Relaxed crystal structures

MnSnO4 (P-421m), relaxed in r2SCAN+U:
{"group": "P-42_1m", "cell": {"a": 4.574, "c": 6.112}, "sites": [["Mn", "2c", 0, 0.5, 0.1176], ["Sn", "2c", 0, 0.5, 0.6317], ["O", "4e", 0.2985, 0.7985, 0.1097], ["O", "4e", 0.3133, 0.8133, 0.6405]]}

MnNbO4 (Pc), relaxed in r2SCAN+U:
{"group": "Pc", "cell": {"a": 5.949, "b": 4.794, "c": 5.618, "beta": 121.56}, "sites": [["Mn", "2a", 0, 0.7504, 0], ["Nb", "2a", 0.5072, 0.7532, 0.0376], ["O", "2a", 0.1632, 0.0711, 0.3235], ["O", "2a", 0.8453, 0.433, 0.6788], ["O", "2a", 0.6526, 0.0539, 0.3093], ["O", "2a", 0.3548, 0.4461, 0.712]]}
